Relaxed structures from a DFT study of an adlayer of dmpd on Ru(10-15)

They can include metastable forms and reference structures, such as a clean host or a free molecule. Learned potentials proposed many of the starting structures, and made any amorphous part.

A slab (C28H44Ru80), relaxed in rev-vdW-DF2 with the first 40 atoms held:
152
Lattice="12.5651 0 0 -1.1695 10.7792 0 0 0 27.5" pbc="T T F"
Ru 6.883 0.747 6
Ru 6.591 3.442 6
Ru 6.299 6.136 6
Ru 6.006 8.831 6
Ru 0.308 0.034 6.134
Ru 0.016 2.728 6.134
Ru -0.276 5.423 6.134
Ru -0.569 8.118 6.134
Ru 4.544 1.856 6.803
Ru 4.252 4.551 6.803
Ru 3.96 7.246 6.803
Ru 3.667 9.941 6.803
Ru 10.535 1.143 6.937
Ru 10.242 3.838 6.937
Ru 9.95 6.533 6.937
Ru 9.657 9.227 6.937
Ru 2.498 0.271 7.607
Ru 2.205 2.966 7.607
Ru 1.913 5.661 7.607
Ru 1.621 8.355 7.607
Ru 8.196 2.252 7.741
Ru 7.903 4.947 7.741
Ru 7.611 7.642 7.741
Ru 7.318 10.337 7.741
Ru 0.159 1.381 8.41
Ru -0.134 4.075 8.41
Ru -0.426 6.77 8.41
Ru -0.718 9.465 8.41
Ru 6.149 0.667 8.544
Ru 5.857 3.362 8.544
Ru 5.564 6.057 8.544
Ru 5.272 8.752 8.544
Ru 10.385 2.49 9.214
Ru 10.092 5.185 9.214
Ru 9.8 7.88 9.214
Ru 9.508 10.574 9.214
Ru 3.81 1.777 9.348
Ru 3.518 4.471 9.348
Ru 3.225 7.166 9.348
Ru 2.933 9.861 9.348
Ru 8.341 0.906 10.013
Ru 8.048 3.595 10.008
Ru 7.764 6.293 10.007
Ru 7.472 8.983 10.009
Ru 1.77 0.205 10.113
Ru 1.472 2.897 10.131
Ru 1.178 5.595 10.104
Ru 0.902 8.278 10.134
Ru 5.997 2.005 10.78
Ru 5.699 4.699 10.775
Ru 5.428 7.4 10.771
Ru 5.124 10.095 10.776
Ru 11.695 4.004 10.932
Ru 11.096 9.375 10.947
Ru 11.973 1.286 10.95
Ru 11.391 6.687 10.955
Ru 3.948 0.423 11.618
Ru 3.64 3.138 11.623
Ru 3.356 5.789 11.636
Ru 3.062 8.531 11.641
Ru 9.624 2.385 11.717
Ru 9.336 5.103 11.704
Ru 9.048 7.773 11.711
Ru 8.744 10.495 11.7
Ru 1.59 1.534 12.307
Ru 1.016 6.919 12.314
Ru 0.729 9.635 12.331
Ru 1.267 4.236 12.386
Ru 6.982 6.192 12.449
Ru 7.556 0.817 12.457
Ru 7.255 3.505 12.468
Ru 6.673 8.873 12.456
Ru 11.878 2.655 13.109
Ru 11.56 5.374 13.184
Ru 4.71 7.29 13.211
Ru 11.395 8.084 13.168
Ru 10.998 10.747 13.169
Ru 5.303 1.926 13.316
Ru 5.031 4.641 13.341
Ru 4.42 9.927 13.367
H 1.258 9.601 14.224
C 0.987 3.925 14.528
H 7.812 8.803 14.537
C 0.195 9.282 14.523
H 8.332 3.762 14.577
H 8.084 10.572 14.673
H 9.867 2.013 14.836
H 0.59 2.921 14.799
H 2.052 3.901 14.812
H 8.753 5.47 14.813
C 10.746 2.662 14.903
H 9.506 7.248 14.932
C 10.433 4.083 14.956
C 4.439 5.957 15.044
H 3.978 7.016 14.962
C 10.307 7.99 14.987
C 9.835 9.357 14.986
H 2.145 1.272 15.091
C 8.989 4.451 15.144
C 0.223 5.044 15.113
H 3.505 5.376 15.141
H 1.743 6.6 15.113
C 8.37 9.592 15.081
C -0.503 10.466 15.104
C 5.03 3.01 15.234
H 0.403 8.437 15.191
C 4.903 0.577 15.267
H 3.832 0.754 15.306
C 5.411 9.542 15.322
H 6.222 10.254 15.279
C 10.67 10.438 15.349
H 7.887 1.399 15.445
C 5.719 1.754 15.427
C 11.392 5.051 15.366
H 3.958 3.044 15.472
H 5.6 3.865 15.609
H 6.985 6.637 15.588
C 4.101 9.996 15.571
H 11.431 2.342 15.698
H 5.691 8.544 15.666
C 1.468 0.76 15.793
C 1.032 6.11 15.799
H 11.035 7.776 15.778
H 11.378 0.5 15.865
H 11.008 5.905 15.921
C 7.069 1.728 16.102
H 2.104 9.246 16.053
H 8.062 9.532 16.14
H 0.813 1.521 16.242
H 8.726 4.352 16.213
H 0.39 6.877 16.253
C 5.179 5.909 16.355
H 3.431 8.112 16.407
C 3.144 9.169 16.387
H 7.328 2.733 16.457
C 6.478 6.263 16.491
H 2.072 0.331 16.61
H 1.613 5.647 16.614
H 7.044 1.052 16.974
H 8.869 7.57 17.176
H 4.019 4.434 17.444
H 3.18 9.534 17.431
C 4.327 5.491 17.529
H 3.399 6.085 17.547
C 7.288 6.204 17.717
C 8.162 7.396 18.003
H 7.557 8.313 18.102
H 6.726 4.233 18.309
C 7.309 5.129 18.526
H 4.844 5.621 18.486
H 8.739 7.257 18.928
H 7.932 5.11 19.422

A slab (C28H44Ru80), relaxed in rev-vdW-DF2 with the first 40 atoms held:
152
Lattice="12.5651 0 0 -1.1695 10.7792 0 0 0 27.5" pbc="T T F"
Ru 6.883 0.747 6
Ru 6.591 3.442 6
Ru 6.299 6.136 6
Ru 6.006 8.831 6
Ru 0.308 0.034 6.134
Ru 0.016 2.728 6.134
Ru -0.276 5.423 6.134
Ru -0.569 8.118 6.134
Ru 4.544 1.856 6.803
Ru 4.252 4.551 6.803
Ru 3.96 7.246 6.803
Ru 3.667 9.941 6.803
Ru 10.535 1.143 6.937
Ru 10.242 3.838 6.937
Ru 9.95 6.533 6.937
Ru 9.657 9.227 6.937
Ru 2.498 0.271 7.607
Ru 2.205 2.966 7.607
Ru 1.913 5.661 7.607
Ru 1.621 8.355 7.607
Ru 8.196 2.252 7.741
Ru 7.903 4.947 7.741
Ru 7.611 7.642 7.741
Ru 7.318 10.337 7.741
Ru 0.159 1.381 8.41
Ru -0.134 4.075 8.41
Ru -0.426 6.77 8.41
Ru -0.718 9.465 8.41
Ru 6.149 0.667 8.544
Ru 5.857 3.362 8.544
Ru 5.564 6.057 8.544
Ru 5.272 8.752 8.544
Ru 10.385 2.49 9.214
Ru 10.092 5.185 9.214
Ru 9.8 7.88 9.214
Ru 9.508 10.574 9.214
Ru 3.81 1.777 9.348
Ru 3.518 4.471 9.348
Ru 3.225 7.166 9.348
Ru 2.933 9.861 9.348
Ru 8.341 0.907 10.014
Ru 8.048 3.596 10.007
Ru 7.764 6.294 10.006
Ru 7.472 8.984 10.009
Ru 1.77 0.205 10.113
Ru 1.472 2.897 10.132
Ru 1.177 5.595 10.104
Ru 0.9 8.278 10.134
Ru 5.995 2.006 10.782
Ru 5.699 4.701 10.775
Ru 5.427 7.401 10.769
Ru 5.124 10.097 10.772
Ru 11.695 4.004 10.932
Ru 11.094 9.375 10.947
Ru 11.972 1.284 10.951
Ru 11.391 6.686 10.955
Ru 3.945 0.428 11.617
Ru 3.64 3.138 11.625
Ru 3.356 5.791 11.636
Ru 3.061 8.531 11.639
Ru 9.625 2.386 11.716
Ru 9.335 5.104 11.703
Ru 9.047 7.774 11.713
Ru 8.739 10.495 11.705
Ru 1.587 1.532 12.309
Ru 1.015 6.918 12.314
Ru 0.727 9.636 12.331
Ru 1.266 4.236 12.388
Ru 6.983 6.195 12.448
Ru 7.555 0.816 12.458
Ru 7.258 3.507 12.467
Ru 6.67 8.878 12.457
Ru 11.879 2.654 13.109
Ru 11.555 5.372 13.186
Ru 4.71 7.299 13.21
Ru 11.396 8.083 13.164
Ru 10.989 10.743 13.172
Ru 5.306 1.935 13.326
Ru 5.034 4.649 13.338
Ru 4.416 9.941 13.354
H 1.249 9.602 14.22
H 8.335 3.753 14.531
C 0.981 3.922 14.53
H 7.801 8.832 14.527
C 0.188 9.276 14.523
H 9.868 2.002 14.823
H 0.586 2.916 14.797
H 2.046 3.897 14.813
C 10.745 2.655 14.898
H 8.728 5.456 14.858
H 3.894 7 14.902
H 9.513 7.231 14.919
H 8.073 10.569 14.888
C 10.426 4.076 14.954
C 4.423 5.972 15.03
C 10.311 7.976 14.982
C 9.824 9.336 15.027
H 2.128 1.27 15.083
C 8.976 4.425 15.138
C 0.217 5.037 15.12
H 3.522 5.342 15.134
H 1.731 6.597 15.121
C -0.514 10.459 15.1
C 5.037 3.069 15.233
H 0.408 8.436 15.194
C 8.362 9.546 15.166
C 4.888 0.641 15.273
H 3.817 0.818 15.31
C 5.409 9.62 15.303
H 6.21 10.343 15.255
C 5.711 1.808 15.449
C 11.385 5.043 15.368
C 10.66 10.422 15.36
H 7.893 1.534 15.501
H 3.964 3.108 15.467
H 6.943 6.763 15.548
H 5.607 3.922 15.618
H 5.701 8.628 15.647
C 4.093 10.055 15.551
H 11.425 2.334 15.698
C 1.453 0.757 15.787
C 1.03 6.101 15.81
H 11.047 7.75 15.762
H 11.37 0.487 15.873
H 11.001 5.897 15.924
H 2.105 9.286 16.04
H 0.797 1.516 16.236
C 7.044 1.774 16.159
H 8.692 4.26 16.193
H 8.057 9.344 16.212
C 5.137 6.059 16.346
H 0.39 6.863 16.276
H 3.443 8.156 16.361
C 3.148 9.211 16.364
C 6.38 6.583 16.477
H 2.06 0.331 16.605
H 7.247 2.756 16.605
H 1.624 5.637 16.616
H 7.025 1.028 16.969
H 9.088 6.914 17.082
H 3.861 4.617 17.305
H 3.19 9.56 17.413
C 4.333 5.586 17.535
C 7.031 6.991 17.733
H 3.513 6.284 17.776
C 8.472 6.609 17.942
H 8.581 5.516 18.036
H 4.954 5.478 18.434
H 5.355 8.073 18.482
C 6.383 7.746 18.641
H 8.882 7.077 18.847
H 6.874 8.072 19.559

A slab (C28H44Ru80), relaxed in rev-vdW-DF2 with the first 40 atoms held:
152
Lattice="12.5651 0 0 -1.1695 10.7792 0 0 0 27.5" pbc="T T F"
Ru 6.883 0.747 6
Ru 6.591 3.442 6
Ru 6.299 6.136 6
Ru 6.006 8.831 6
Ru 0.308 0.034 6.134
Ru 0.016 2.728 6.134
Ru -0.276 5.423 6.134
Ru -0.569 8.118 6.134
Ru 4.544 1.856 6.803
Ru 4.252 4.551 6.803
Ru 3.96 7.246 6.803
Ru 3.667 9.941 6.803
Ru 10.535 1.143 6.937
Ru 10.242 3.838 6.937
Ru 9.95 6.533 6.937
Ru 9.657 9.227 6.937
Ru 2.498 0.271 7.607
Ru 2.205 2.966 7.607
Ru 1.913 5.661 7.607
Ru 1.621 8.355 7.607
Ru 8.196 2.252 7.741
Ru 7.903 4.947 7.741
Ru 7.611 7.642 7.741
Ru 7.318 10.337 7.741
Ru 0.159 1.381 8.41
Ru -0.134 4.075 8.41
Ru -0.426 6.77 8.41
Ru -0.718 9.465 8.41
Ru 6.149 0.667 8.544
Ru 5.857 3.362 8.544
Ru 5.564 6.057 8.544
Ru 5.272 8.752 8.544
Ru 10.385 2.49 9.214
Ru 10.092 5.185 9.214
Ru 9.8 7.88 9.214
Ru 9.508 10.574 9.214
Ru 3.81 1.777 9.348
Ru 3.518 4.471 9.348
Ru 3.225 7.166 9.348
Ru 2.933 9.861 9.348
Ru 8.341 0.907 10.014
Ru 8.049 3.596 10.007
Ru 7.764 6.294 10.006
Ru 7.472 8.984 10.01
Ru 1.77 0.205 10.113
Ru 1.472 2.897 10.132
Ru 1.178 5.595 10.104
Ru 0.901 8.278 10.134
Ru 5.996 2.006 10.782
Ru 5.7 4.701 10.775
Ru 5.428 7.401 10.769
Ru 5.125 10.097 10.772
Ru 11.696 4.004 10.932
Ru 11.095 9.376 10.947
Ru 11.972 1.284 10.952
Ru 11.391 6.685 10.955
Ru 3.947 0.427 11.617
Ru 3.641 3.137 11.624
Ru 3.357 5.791 11.636
Ru 3.062 8.531 11.639
Ru 9.626 2.386 11.717
Ru 9.336 5.104 11.704
Ru 9.048 7.774 11.713
Ru 8.74 10.495 11.705
Ru 1.589 1.532 12.308
Ru 1.017 6.918 12.314
Ru 0.729 9.636 12.331
Ru 1.268 4.237 12.387
Ru 6.985 6.195 12.448
Ru 7.556 0.816 12.458
Ru 7.258 3.507 12.467
Ru 6.672 8.878 12.457
Ru 11.883 2.655 13.109
Ru 11.557 5.372 13.186
Ru 4.712 7.298 13.21
Ru 11.399 8.084 13.163
Ru 10.992 10.744 13.174
Ru 5.306 1.933 13.324
Ru 5.036 4.648 13.339
Ru 4.419 9.94 13.355
H 1.256 9.601 14.22
H 8.341 3.759 14.533
C 0.983 3.921 14.529
H 7.808 8.848 14.528
C 0.194 9.277 14.522
H 9.871 2.008 14.825
H 0.588 2.916 14.8
H 2.049 3.896 14.808
C 10.749 2.659 14.899
H 8.734 5.461 14.865
H 3.909 7.003 14.909
H 9.513 7.241 14.915
H 8.084 10.583 14.893
C 10.431 4.081 14.956
C 4.434 5.974 15.034
C 10.314 7.983 14.979
C 9.832 9.345 15.026
H 2.135 1.275 15.082
C 8.982 4.429 15.142
C 0.224 5.039 15.12
H 3.533 5.345 15.142
H 1.741 6.596 15.117
C -0.505 10.461 15.101
C 5.021 3.06 15.23
H 0.41 8.436 15.192
C 8.37 9.559 15.168
C 4.89 0.63 15.269
H 3.817 0.798 15.303
C 5.423 9.624 15.304
H 6.218 10.354 15.252
C 5.702 1.804 15.448
C 11.391 5.047 15.37
C 10.671 10.427 15.363
H 7.886 1.542 15.509
H 3.946 3.093 15.457
H 6.954 6.774 15.546
H 5.584 3.916 15.618
H 5.724 8.634 15.646
C 4.104 10.048 15.553
H 11.428 2.337 15.699
C 1.466 0.757 15.788
C 1.04 6.101 15.808
H 11.048 7.754 15.761
H 11.384 0.492 15.878
H 11.009 5.902 15.925
H 2.128 9.235 16.021
H 0.811 1.512 16.245
C 7.033 1.782 16.162
H 8.698 4.26 16.196
H 8.067 9.355 16.214
C 5.154 6.056 16.348
H 0.402 6.864 16.275
H 3.492 8.152 16.396
C 3.166 9.198 16.367
C 6.396 6.587 16.477
H 2.079 0.327 16.599
H 7.229 2.768 16.602
H 1.635 5.636 16.612
H 7.015 1.04 16.977
H 9.103 6.924 17.073
H 3.89 4.602 17.305
H 3.176 9.572 17.409
C 4.358 5.573 17.537
C 7.049 6.991 17.733
H 3.534 6.264 17.785
C 8.493 6.616 17.936
H 8.608 5.524 18.031
H 4.982 5.464 18.433
H 5.369 8.058 18.496
C 6.4 7.736 18.648
H 8.904 7.088 18.838
H 6.894 8.06 19.566
